Relaxed structures from a DFT study of these cases:
- HfCl4 adsorbed on a full inhibitor layer of ethanol (bound by EtOH + OH* → C2H5O* + H2O; 4.5 per nm²) on hydroxylated monoclinic ZrO2(-111), with 4.5 bridging OH per nm²
- the reaction [C2H5O]* + HfCl4 → Cl* + [C2H5O]HfCl3* at a full inhibitor layer of ethanol (bound by EtOH + OH* → C2H5O* + H2O; 4.5 per nm²) on hydroxylated monoclinic ZrO2(-111), with 4.5 bridging OH per nm²
- HfCl4 adsorbed on a full inhibitor layer of ethanol (bound by EtOH + OH* → C2H5O* + H2O; 4.5 per nm²), less one molecule per cell, on hydroxylated monoclinic ZrO2(-111), with 4.5 bridging OH per nm²
- the reaction O-H* + HfCl4 → O-HfCl3* + HCl at a full inhibitor layer of ethanol (bound by EtOH + OH* → C2H5O* + H2O; 4.5 per nm²), less one molecule per cell, on hydroxylated monoclinic ZrO2(-111), with 4.5 bridging OH per nm²
- the reaction [C2H5O]* + HfCl4 → Cl* + [C2H5O]HfCl3 at a full inhibitor layer of ethanol (bound by EtOH + OH* → C2H5O* + H2O; 4.5 per nm²), less one molecule per cell, on hydroxylated monoclinic ZrO2(-111), with 4.5 bridging OH per nm²

They can include metastable forms and reference structures, such as a clean host or a free molecule. Learned potentials proposed many of the starting structures, and made any amorphous part.

A slab (C12H36O78Zr36), relaxed in r2SCAN+rVV10 with the first 45 atoms held:
162
Lattice="11.9703 0 0 -4.9808 11.1149 0 0 0 27.5" pbc="T T F"
H 0.136 2.003 6.001
H 6.455 5.707 6.001
H 0.808 9.414 6
H 7.439 2.711 6.131
H 1.79 6.416 6.131
H -3.862 10.115 6.135
O -0.314 2.757 6.399
O 6.005 6.461 6.4
O 0.357 10.167 6.4
O 7.946 3.331 6.665
O 2.297 7.037 6.664
O -3.355 10.739 6.665
O 10.665 0.424 7.316
O 5.014 4.129 7.315
O -0.636 7.834 7.316
O 4.149 0.677 7.63
O 8.146 0.699 7.563
Zr 9.684 2.355 7.648
O -1.501 4.382 7.631
O 2.496 4.404 7.561
Zr 4.033 6.059 7.648
O -3.155 8.109 7.562
O 4.819 8.087 7.63
Zr -1.617 9.764 7.647
Zr 3.741 2.632 8.046
Zr -1.91 6.337 8.046
Zr 4.411 10.042 8.046
Zr 6.226 0.108 8.101
Zr 0.575 3.813 8.1
Zr 6.894 7.518 8.101
O 1.751 2.014 8.175
O 8.07 5.719 8.178
O 2.42 9.424 8.178
Zr 0.501 0.4 8.405
Zr 6.821 4.106 8.405
Zr 1.17 7.811 8.405
O 5.89 2.14 8.743
O 0.24 5.845 8.743
O 6.559 9.55 8.743
O -0.659 2.231 9.026
O 5.661 5.936 9.027
O 0.01 9.641 9.027
O 8.57 3.07 9.241
O 2.919 6.775 9.241
O -2.731 10.48 9.241
O 3.797 3.025 9.995
O -1.851 6.739 9.98
O 4.47 10.439 9.98
O 6.682 0.193 10.312
O 1.033 3.884 10.312
O 7.348 7.598 10.299
O 0.247 0.325 10.546
O 6.565 4.024 10.54
O 0.91 7.725 10.54
Zr -0.09 5.733 10.849
Zr 6.231 9.437 10.84
Zr 5.549 2.037 10.854
O 4.244 0.468 11.014
O -1.405 4.169 11.011
O 4.911 7.867 11.014
Zr 6.046 6.037 11.135
Zr 0.396 9.742 11.141
Zr -0.269 2.337 11.175
Zr 8.623 3.56 11.254
Zr 2.964 7.243 11.27
Zr -2.687 10.975 11.277
O 9.751 1.732 11.439
O 4.106 5.43 11.446
O -1.54 9.151 11.451
Zr 8.422 0.161 11.575
Zr 2.767 3.864 11.607
Zr -2.876 7.583 11.574
O 1.792 1.88 11.916
O 8.11 5.591 11.875
O 2.454 9.27 11.878
O 7.306 2.002 12.091
O 1.646 5.687 12.075
O -3.99 9.404 12.065
O -1.132 6.6 12.432
O 5.169 10.264 12.418
O 4.546 2.898 12.468
O -0.169 2.91 13.188
O 6.147 6.589 13.151
O 0.498 10.314 13.163
O 8.988 3.692 13.407
O -2.289 11.084 13.443
O 3.32 7.34 13.451
O 8.098 0.042 13.689
O 2.485 3.779 13.735
O -3.172 7.504 13.698
Zr 7.881 5.501 14.029
Zr 2.231 9.176 14.023
O 0.235 0.202 14.065
Zr 1.534 1.777 14.088
O 6.579 3.933 14.244
O 0.897 7.634 14.18
Zr 7.773 2.1 14.309
Zr 5.261 10.698 14.342
Zr 4.586 3.334 14.41
Zr 2.066 5.798 14.4
Zr -1.079 7.023 14.37
Zr -3.531 9.536 14.356
O 9.85 1.559 14.684
Zr -1.316 3.59 14.716
O 0.094 5.229 14.722
Zr 5.084 7.288 14.673
O 6.481 8.941 14.742
Zr -0.543 11.015 14.695
O 5.838 1.552 14.824
O 4.196 5.333 14.924
O -1.459 9.029 14.895
O 3.352 1.753 15.148
O -2.351 5.492 15.15
O 3.999 9.123 15.127
O 0.337 2.577 15.737
O 6.781 6.386 15.709
O 1.166 10.071 15.733
O 8.521 2.977 16.091
O -3.251 10.5 16.154
O 2.234 6.453 16.297
H 7.523 0.338 16.451
H 7.911 7.9 16.553
H 0.619 7.687 16.687
C 1.925 10.61 16.807
H 11.642 0.187 16.937
H 7.222 4.408 16.853
C 7.32 7.022 16.853
H -1.356 10.146 16.903
C 0.354 2.222 17.118
H 10.328 1.386 17.187
C 7.828 3.553 17.179
C 1.348 7.039 17.207
H 2.622 9.843 17.159
C -2.342 10.563 17.205
H 5.578 8.23 17.302
H 1.374 1.932 17.386
H 0.031 5.348 17.383
H 8 6.334 17.363
H 2.805 0.496 17.49
C 11.348 1.105 17.455
H 5.355 0.768 17.614
H 7.127 2.81 17.589
H 0.112 3.115 17.709
C 6.203 7.463 17.779
H 9.524 4.694 17.855
H 1.912 7.706 17.876
C 1.05 11.089 17.944
C 0.621 5.994 18.035
H 5.573 6.611 18.047
H -2.798 8.698 18.203
C 8.808 3.973 18.259
C -2.78 9.767 18.424
H 0.458 10.266 18.35
H 11.382 0.903 18.53
H 9.362 3.109 18.632
H 1.337 5.373 18.578
H 6.653 0.38 18.746
H 6.601 7.906 18.694
H -3.781 10.075 18.731
H -0.05 6.467 18.758
H 8.291 4.44 19.102
H -2.094 9.935 19.257

A slab (C12Cl4H36HfO78Zr36), relaxed in r2SCAN+rVV10 with the first 45 atoms held:
167
Lattice="11.9703 0 0 -4.9808 11.1149 0 0 0 30" pbc="T T F"
H 0.136 2.003 6.001
H 6.455 5.707 6.001
H 0.808 9.414 6
H 7.439 2.711 6.131
H 1.79 6.416 6.131
H -3.862 10.115 6.135
O -0.314 2.757 6.399
O 6.005 6.461 6.4
O 0.357 10.167 6.4
O 7.946 3.331 6.665
O 2.297 7.037 6.664
O -3.355 10.739 6.665
O 10.665 0.424 7.316
O 5.014 4.129 7.315
O -0.636 7.834 7.316
O 4.149 0.677 7.63
O 8.146 0.699 7.563
Zr 9.684 2.355 7.648
O -1.501 4.382 7.631
O 2.496 4.404 7.561
Zr 4.033 6.059 7.648
O -3.155 8.109 7.562
O 4.819 8.087 7.63
Zr -1.617 9.764 7.648
Zr 3.741 2.632 8.046
Zr -1.91 6.337 8.046
Zr 4.411 10.042 8.046
Zr 6.226 0.108 8.101
Zr 0.575 3.813 8.1
Zr 6.894 7.518 8.101
O 1.751 2.014 8.175
O 8.07 5.719 8.178
O 2.42 9.424 8.178
Zr 0.501 0.4 8.405
Zr 6.821 4.106 8.405
Zr 1.17 7.811 8.405
O 5.89 2.14 8.743
O 0.24 5.845 8.743
O 6.559 9.55 8.743
O -0.659 2.231 9.026
O 5.661 5.936 9.027
O 0.01 9.641 9.027
O 8.57 3.07 9.241
O 2.919 6.775 9.241
O -2.731 10.48 9.241
O 3.802 3.041 9.98
O -1.845 6.732 9.992
O 4.476 10.455 9.978
O 6.676 0.181 10.295
O 1.029 3.911 10.315
O 7.359 7.592 10.308
O 0.241 0.327 10.543
O 6.563 4.028 10.541
O 0.92 7.722 10.543
Zr 6.235 9.444 10.848
Zr 5.551 2.029 10.851
Zr -0.113 5.75 10.87
O 4.236 0.471 11.002
O -1.413 4.164 11.008
O 4.911 7.878 10.979
Zr 6.056 6.039 11.136
Zr 0.398 9.741 11.138
Zr -0.276 2.352 11.166
Zr 8.615 3.548 11.273
Zr 2.983 7.275 11.252
Zr -2.691 10.975 11.265
O -1.54 9.149 11.436
O 9.769 1.732 11.482
O 4.103 5.449 11.457
Zr 8.419 0.158 11.573
Zr 2.779 3.857 11.567
Zr -2.852 7.571 11.603
O 1.763 1.901 11.883
O 8.125 5.576 11.878
O 2.469 9.286 11.873
O 7.293 1.984 12.044
O 1.663 5.693 12.12
O -3.984 9.395 12.057
O 4.501 2.889 12.446
O 5.174 10.271 12.433
O -1.103 6.579 12.477
O 6.163 6.646 13.126
O 0.528 10.329 13.127
O -0.149 3.014 13.221
O 8.953 3.631 13.449
O 3.353 7.396 13.437
O -2.327 11.111 13.407
O 8.123 0.08 13.692
O 2.476 3.785 13.705
O -3.178 7.49 13.725
O 0.211 0.219 14.033
Zr 7.9 5.483 14.01
Zr 2.215 9.206 14.035
Zr 1.535 1.782 14.058
O 6.508 3.967 14.102
O 0.918 7.594 14.089
Zr 2.162 5.8 14.236
Zr 7.696 2.119 14.326
Zr -3.551 9.537 14.319
Zr 4.553 3.338 14.398
Zr 5.241 10.751 14.367
Zr -1.056 7.103 14.471
Zr -0.562 11.04 14.643
O 5.745 1.548 14.652
Zr 5.128 7.348 14.66
O 6.47 8.973 14.748
O -1.435 9.075 14.681
Zr -1.287 3.505 14.789
O 9.765 1.651 14.878
O 4.135 5.387 14.858
O -2.239 5.415 14.977
O 3.315 1.733 15.111
O 4.02 9.186 15.087
O 0.378 5.276 15.231
O 0.33 2.373 15.732
O 6.784 6.343 15.662
O 1.123 10.099 15.694
O 7.727 2.745 16.242
O -3.211 10.258 16.163
H 7.249 0.438 16.634
H 6.386 10.855 16.564
H 6.302 4.168 16.691
Cl 2.457 7.112 16.66
H 8.009 7.659 16.695
C 1.856 10.557 16.843
C 7.332 6.816 16.894
H -1.327 9.848 16.868
H 1.354 1.14 16.993
C 0.392 1.635 16.966
H 5.821 2.478 16.964
C 6.665 3.189 17.046
H 2.692 9.874 17.002
H 10.261 1.075 17.115
Cl -0.893 7.373 17.128
C -2.226 10.424 17.142
H 3.034 0.375 17.207
C 11.251 0.629 17.201
H 7.93 6.017 17.345
Cl 2.572 3.905 17.419
Hf 0.662 5.396 17.355
H 5.666 8.105 17.384
Cl -1.405 4.045 17.547
H 0.381 2.344 17.789
C 6.213 7.255 17.814
H 5.189 0.24 18.013
H 5.51 6.436 17.989
C 1.005 10.611 18.092
H 11.359 0.244 18.219
H 0.565 9.634 18.299
C 7.063 3.296 18.506
H -2.965 8.907 18.482
C -2.683 9.96 18.512
H 7.875 4.012 18.636
H 6.605 7.589 18.777
H -3.538 10.547 18.849
H 7.404 2.328 18.88
H 1.634 10.895 18.939
H 6.207 3.617 19.104
O 0.747 5.919 19.178
H -1.877 10.077 19.239
H 2.297 8.035 19.654
H -0.127 7.547 20.034
C 0.644 6.8 20.263
C 1.976 7.472 20.531
H 2.739 6.727 20.758
H 0.309 6.236 21.141
H 1.899 8.157 21.378

A slab (C10ClH31O77Zr36), relaxed in r2SCAN+rVV10 with the first 45 atoms held:
155
Lattice="11.9703 0 0 -4.9808 11.1149 0 0 0 30" pbc="T T F"
H 0.136 2.003 6.001
H 6.455 5.707 6.001
H 0.808 9.414 6
H 7.439 2.711 6.131
H 1.79 6.416 6.131
H -3.862 10.115 6.135
O -0.314 2.757 6.399
O 6.005 6.461 6.4
O 0.357 10.167 6.4
O 7.946 3.331 6.665
O 2.297 7.037 6.664
O -3.355 10.739 6.665
O 10.665 0.424 7.316
O 5.014 4.129 7.315
O -0.636 7.834 7.316
O 4.149 0.677 7.63
O 8.146 0.699 7.563
Zr 9.684 2.355 7.648
O -1.501 4.382 7.631
O 2.496 4.404 7.561
Zr 4.033 6.059 7.648
O -3.155 8.109 7.562
O 4.819 8.087 7.63
Zr -1.617 9.764 7.648
Zr 3.741 2.632 8.046
Zr -1.91 6.337 8.046
Zr 4.411 10.042 8.046
Zr 6.226 0.108 8.101
Zr 0.575 3.813 8.1
Zr 6.894 7.518 8.101
O 1.751 2.014 8.175
O 8.07 5.719 8.178
O 2.42 9.424 8.178
Zr 0.501 0.4 8.405
Zr 6.821 4.106 8.405
Zr 1.17 7.811 8.405
O 5.89 2.14 8.743
O 0.24 5.845 8.743
O 6.559 9.55 8.743
O -0.659 2.231 9.026
O 5.661 5.936 9.027
O 0.01 9.641 9.027
O 8.57 3.07 9.241
O 2.919 6.775 9.241
O -2.731 10.48 9.241
O 3.8 3.031 9.981
O -1.848 6.737 9.987
O 4.472 10.451 9.979
O 6.681 0.182 10.303
O 1.031 3.898 10.307
O 7.349 7.596 10.309
O 0.245 0.32 10.539
O 6.564 4.031 10.539
O 0.916 7.726 10.544
Zr 5.558 2.03 10.847
Zr 6.227 9.446 10.849
Zr -0.105 5.737 10.852
O 4.248 0.462 11.014
O -1.411 4.168 11.001
O 4.908 7.877 11.001
Zr -0.268 2.328 11.145
Zr 6.043 6.043 11.15
Zr 0.402 9.741 11.15
Zr 8.615 3.555 11.267
Zr 2.97 7.268 11.266
Zr -2.68 10.967 11.271
O 4.098 5.444 11.447
O 9.763 1.737 11.465
O -1.537 9.139 11.452
Zr 8.42 0.166 11.581
Zr 2.772 3.861 11.575
Zr -2.878 7.579 11.586
O 1.798 1.876 11.884
O 8.106 5.586 11.889
O 2.463 9.29 11.891
O 7.301 1.997 12.058
O 1.651 5.696 12.096
O -3.989 9.402 12.068
O 4.522 2.896 12.434
O 5.174 10.284 12.427
O -1.141 6.573 12.455
O -0.145 2.951 13.14
O 6.135 6.622 13.164
O 0.501 10.298 13.168
O 8.985 3.67 13.445
O 3.335 7.368 13.447
O -2.28 11.076 13.431
O 8.137 0.094 13.704
O 2.469 3.777 13.693
O -3.171 7.503 13.713
O 0.216 0.24 13.989
Zr 7.877 5.502 14.032
Zr 1.566 1.765 14.06
O 0.892 7.634 14.088
Zr 2.224 9.194 14.056
O 6.553 3.948 14.157
Zr 2.09 5.798 14.29
Zr 7.749 2.117 14.362
Zr 4.579 3.331 14.372
Zr -1.069 7.043 14.394
Zr -3.551 9.546 14.352
Zr 5.263 10.766 14.357
O 5.785 1.534 14.706
Zr -1.219 3.608 14.656
Zr 5.071 7.328 14.705
Zr -0.545 11.025 14.694
O 0.171 5.273 14.8
O 6.48 8.975 14.77
O 9.849 1.658 14.899
O 4.149 5.317 14.86
O -1.494 9.025 14.939
O 3.341 1.765 15.142
O -2.32 5.452 15.134
O 4.035 9.196 15.08
O 0.449 2.645 15.67
O 6.758 6.353 15.7
O 1.14 10.075 15.723
O -3.338 10.598 16.104
O 7.849 2.728 16.279
Cl 2.515 6.942 16.58
H 8.023 7.691 16.638
H 7.347 0.322 16.696
H 6.477 4.175 16.805
C 7.343 6.864 16.89
H -1.432 10.398 16.888
C 1.859 10.482 16.894
C 0.785 2.857 17.038
H 5.993 2.499 17.129
C 6.851 3.195 17.144
H 2.621 9.727 17.098
H 1.846 2.622 17.174
C -2.461 10.708 17.176
H 0.659 3.924 17.269
H 7.947 6.076 17.353
H 5.721 8.199 17.404
H 2.585 0.641 17.496
H 0.048 0.943 17.668
H 10.831 2.246 17.813
C 6.267 7.352 17.836
C -0.082 1.994 17.933
H 5.21 0.322 17.963
H 5.556 6.552 18.053
H -2.755 8.774 18.094
C 0.953 10.628 18.096
H 0.415 9.697 18.286
C -2.842 9.83 18.354
C 7.377 3.308 18.564
H 8.227 3.993 18.6
H -3.874 10.031 18.65
H 6.701 7.697 18.777
H 7.714 2.333 18.922
H 0.19 2.134 18.982
H 1.553 10.865 18.978
H 6.603 3.68 19.239
H -2.19 10.029 19.208

A molecule (C2Cl3H5HfO), relaxed in r2SCAN+rVV10:
12
C2Cl3H5HfO
C -0.563 1.06 1.416
C -0.373 1.194 -0.078
O 0.105 -0.017 -0.631
H 0.381 0.815 1.903
H -1.285 0.275 1.643
H -0.932 2 1.829
H -1.315 1.439 -0.576
H 0.351 1.978 -0.316
Hf 0.725 -1.692 -1.15
Cl 0.801 -3.044 0.74
Cl -0.744 -2.568 -2.724
Cl 2.851 -1.442 -2.057

A slab (C10Cl4H32HfO78Zr36), relaxed in r2SCAN+rVV10 with the first 45 atoms held:
161
Lattice="11.9703 0 0 -4.9808 11.1149 0 0 0 27.5" pbc="T T F"
H 0.136 2.003 6.001
H 6.455 5.707 6.001
H 0.808 9.414 6
H 7.439 2.711 6.131
H 1.79 6.416 6.131
H -3.862 10.115 6.135
O -0.314 2.757 6.399
O 6.005 6.461 6.4
O 0.357 10.167 6.4
O 7.946 3.331 6.665
O 2.297 7.037 6.664
O -3.355 10.739 6.665
O 10.665 0.424 7.316
O 5.014 4.129 7.315
O -0.636 7.834 7.316
O 4.149 0.677 7.63
O 8.146 0.699 7.563
Zr 9.684 2.355 7.648
O -1.501 4.382 7.631
O 2.496 4.404 7.561
Zr 4.033 6.059 7.648
O -3.155 8.109 7.562
O 4.819 8.087 7.63
Zr -1.617 9.764 7.647
Zr 3.741 2.632 8.046
Zr -1.91 6.337 8.046
Zr 4.411 10.042 8.046
Zr 6.226 0.108 8.101
Zr 0.575 3.813 8.1
Zr 6.894 7.518 8.101
O 1.751 2.014 8.175
O 8.07 5.719 8.178
O 2.42 9.424 8.178
Zr 0.501 0.4 8.405
Zr 6.821 4.106 8.405
Zr 1.17 7.811 8.405
O 5.89 2.14 8.743
O 0.24 5.845 8.743
O 6.559 9.55 8.743
O -0.659 2.231 9.026
O 5.661 5.936 9.027
O 0.01 9.641 9.027
O 8.57 3.07 9.241
O 2.919 6.775 9.241
O -2.731 10.48 9.241
O 3.806 3.015 9.979
O -1.851 6.728 9.97
O 4.458 10.43 10.008
O 6.696 0.183 10.334
O 1.016 3.899 10.294
O 7.346 7.6 10.315
O 0.238 0.325 10.537
O 6.562 4.003 10.542
O 0.92 7.742 10.549
Zr -0.093 5.736 10.832
Zr 5.569 2.022 10.851
Zr 6.203 9.459 10.864
O 4.255 0.467 11.019
O -1.412 4.154 11.034
O 4.917 7.88 11.017
Zr 6.042 6.028 11.132
Zr -0.285 2.336 11.153
Zr 0.409 9.75 11.205
Zr -2.675 10.985 11.236
Zr 8.622 3.517 11.28
Zr 2.963 7.29 11.275
O 9.743 1.716 11.448
O 4.101 5.445 11.419
O -1.549 9.145 11.424
Zr 2.778 3.88 11.545
Zr -2.881 7.578 11.552
Zr 8.426 0.127 11.656
O 1.772 1.91 11.847
O 8.105 5.536 11.871
O 2.468 9.295 11.963
O 7.29 1.975 12.138
O 1.656 5.691 12.055
O -3.992 9.431 12.074
O 4.535 2.912 12.431
O -1.183 6.54 12.389
O 5.226 10.317 12.502
O -0.234 2.82 13.211
O 6.113 6.529 13.154
O 0.524 10.328 13.214
O 2.65 0.018 13.354
O 3.369 7.338 13.392
O 8.975 3.588 13.532
O -3.256 7.456 13.636
O 2.473 3.806 13.655
O 8.182 0.109 13.805
O 0.867 7.59 13.882
Zr 1.535 1.801 13.998
Zr 7.869 5.475 13.997
O 0.239 0.231 14.233
Zr 2.14 9.117 14.182
Zr -3.554 9.526 14.241
O 6.541 3.911 14.266
Zr 2.118 5.834 14.27
Zr -1.091 7.038 14.296
Zr 7.646 2.08 14.384
Zr 4.543 3.323 14.368
O -1.523 8.989 14.522
Zr 5.273 10.688 14.501
O 5.738 1.503 14.73
O 0.17 5.273 14.734
Zr 5.084 7.288 14.685
O 6.5 8.923 14.732
Zr -0.707 10.995 14.716
Zr -1.174 3.708 14.776
O 4.119 5.317 14.955
O -2.325 5.496 15.041
O 3.304 1.802 15.099
O 4.049 9.119 15.065
O 9.712 1.667 15.29
O 0.615 2.735 15.7
O 6.808 6.365 15.7
O 0.739 9.76 15.762
O 2.371 7.173 15.905
O -2.64 10.488 15.977
H 2.337 3.735 16.258
H 8.142 7.769 16.445
H 1.824 0.023 16.469
O 7.731 2.669 16.517
H 6.35 4.18 16.649
H 0.018 7.16 16.55
C 1.391 3.391 16.703
H -1.475 8.205 16.727
H 4.227 6.836 16.813
C 7.556 6.9 16.792
H 0.859 4.282 17.039
C 3.203 7.223 17.036
H 8.276 6.145 17.123
C -0.465 7.992 17.081
C 0.423 9.228 17.058
H 5.164 2.002 17.24
Cl 6.178 11.062 17.237
C 6.796 3.43 17.308
Hf 9.343 1.642 17.364
Cl -1.573 3.928 17.417
H 3.331 8.262 17.352
Cl 2.884 10.916 17.488
H 2.32 1.653 17.585
H 6.003 8.149 17.638
H 1.354 8.989 17.566
H -0.056 10.023 17.643
C 1.699 2.5 17.884
H 2.743 5.305 17.91
C 6.669 7.334 17.935
C 5.734 2.578 17.974
H 7.373 3.971 18.067
H -0.556 7.651 18.116
C 2.711 6.36 18.18
H 0.782 2.131 18.344
H 6.073 6.495 18.301
H 1.683 6.619 18.441
H 5.044 3.237 18.508
H 2.252 3.066 18.637
H 6.169 1.883 18.692
H 7.282 7.704 18.76
H 3.337 6.513 19.062
Cl 9.213 1.981 19.728

A slab (C10H32O78Zr36), relaxed in r2SCAN+rVV10 with the first 45 atoms held:
156
Lattice="11.9703 0 0 -4.9808 11.1149 0 0 0 27.5" pbc="T T F"
H 0.136 2.003 6.001
H 6.455 5.707 6.001
H 0.808 9.414 6
H 7.439 2.711 6.131
H 1.79 6.416 6.131
H -3.862 10.115 6.135
O -0.314 2.757 6.399
O 6.005 6.461 6.4
O 0.357 10.167 6.4
O 7.946 3.331 6.665
O 2.297 7.037 6.664
O -3.355 10.739 6.665
O 10.665 0.424 7.316
O 5.014 4.129 7.315
O -0.636 7.834 7.316
O 4.149 0.677 7.63
O 8.146 0.699 7.563
Zr 9.684 2.355 7.648
O -1.501 4.382 7.631
O 2.496 4.404 7.561
Zr 4.033 6.059 7.648
O -3.155 8.109 7.562
O 4.819 8.087 7.63
Zr -1.617 9.764 7.647
Zr 3.741 2.632 8.046
Zr -1.91 6.337 8.046
Zr 4.411 10.042 8.046
Zr 6.226 0.108 8.101
Zr 0.575 3.813 8.1
Zr 6.894 7.518 8.101
O 1.751 2.014 8.175
O 8.07 5.719 8.178
O 2.42 9.424 8.178
Zr 0.501 0.4 8.405
Zr 6.821 4.106 8.405
Zr 1.17 7.811 8.405
O 5.89 2.14 8.743
O 0.24 5.845 8.743
O 6.559 9.55 8.743
O -0.659 2.231 9.026
O 5.661 5.936 9.027
O 0.01 9.641 9.027
O 8.57 3.07 9.241
O 2.919 6.775 9.241
O -2.731 10.48 9.241
O 3.801 3.036 9.98
O -1.856 6.725 9.983
O 4.471 10.432 9.994
O 6.683 0.18 10.315
O 1.027 3.89 10.297
O 7.352 7.605 10.315
O 0.244 0.314 10.542
O 6.563 4.023 10.538
O 0.915 7.735 10.545
Zr -0.092 5.734 10.843
Zr 5.557 2.032 10.851
Zr 6.221 9.443 10.857
O 4.247 0.466 11.012
O -1.406 4.162 11.03
O 4.911 7.878 11.018
Zr -0.269 2.331 11.135
Zr 6.05 6.037 11.138
Zr 0.395 9.748 11.178
Zr 8.616 3.539 11.27
Zr 2.961 7.261 11.276
Zr -2.676 10.968 11.255
O 9.756 1.724 11.44
O -1.559 9.14 11.422
O 4.111 5.447 11.451
Zr 8.422 0.161 11.596
Zr 2.775 3.88 11.574
Zr -2.875 7.57 11.583
O 1.795 1.885 11.867
O 8.111 5.563 11.881
O 2.46 9.286 11.905
O 7.298 1.984 12.071
O 1.65 5.697 12.057
O -3.995 9.409 12.112
O 4.525 2.906 12.435
O -1.13 6.59 12.429
O 5.214 10.302 12.469
O 6.155 6.618 13.149
O -0.176 2.849 13.157
O 0.452 10.25 13.2
O -2.296 11.091 13.395
O 8.977 3.629 13.456
O 3.329 7.362 13.462
O 8.127 0.066 13.719
O 2.486 3.791 13.695
O -3.193 7.455 13.695
Zr 1.571 1.789 14.02
Zr 7.886 5.47 14.03
Zr 2.195 9.196 14.052
O 0.264 0.21 14.236
O 6.55 3.926 14.171
O 0.91 7.605 14.201
Zr -3.522 9.514 14.319
Zr 7.708 2.08 14.38
Zr 4.575 3.332 14.379
Zr 2.095 5.803 14.382
Zr -1.071 6.974 14.371
Zr 5.257 10.729 14.412
O 5.737 1.516 14.722
Zr -1.24 3.56 14.676
O 0.125 5.187 14.696
Zr 5.1 7.296 14.676
O -1.472 8.938 14.798
O 6.517 8.963 14.837
Zr -0.67 10.993 14.774
O 9.827 1.605 14.934
O 4.195 5.354 14.92
O 3.305 1.805 15.147
O 4.006 9.144 15.144
O -2.339 5.412 15.156
O 0.459 2.608 15.695
O 6.794 6.34 15.694
O 1.086 10.046 15.723
O -2.668 10.569 16.03
O 7.827 2.679 16.3
O 2.167 6.345 16.321
H 1.856 0.21 16.415
H 8.014 7.681 16.702
H 7.197 0.278 16.822
H 6.502 4.175 16.805
H 0.831 7.834 16.814
H 1.49 3.959 16.879
C 7.342 6.832 16.906
C 0.854 3.069 16.978
C 1.603 10.493 16.971
H 0.288 6.179 17.139
H 5.967 2.523 17.158
C 6.847 3.191 17.159
C 1.169 6.846 17.165
H -0.961 4.206 17.34
H 7.949 6.044 17.366
H 5.659 8.098 17.397
H 2.252 9.714 17.385
H 4.805 0.485 17.531
H 1.45 2.294 17.476
C -0.382 3.391 17.799
C 6.228 7.268 17.836
H -1.031 2.517 17.888
C 0.461 10.795 17.921
H 5.544 6.438 18.03
H -0.164 9.912 18.07
C 7.383 3.31 18.575
H 8.255 3.966 18.596
C 1.675 6.949 18.593
H 2.547 7.605 18.637
H -0.115 3.737 18.8
H 6.626 7.624 18.788
H 5.816 0.017 18.891
H 7.69 2.331 18.949
H 1.975 5.966 18.963
H 6.624 3.718 19.247
H 0.902 7.351 19.254
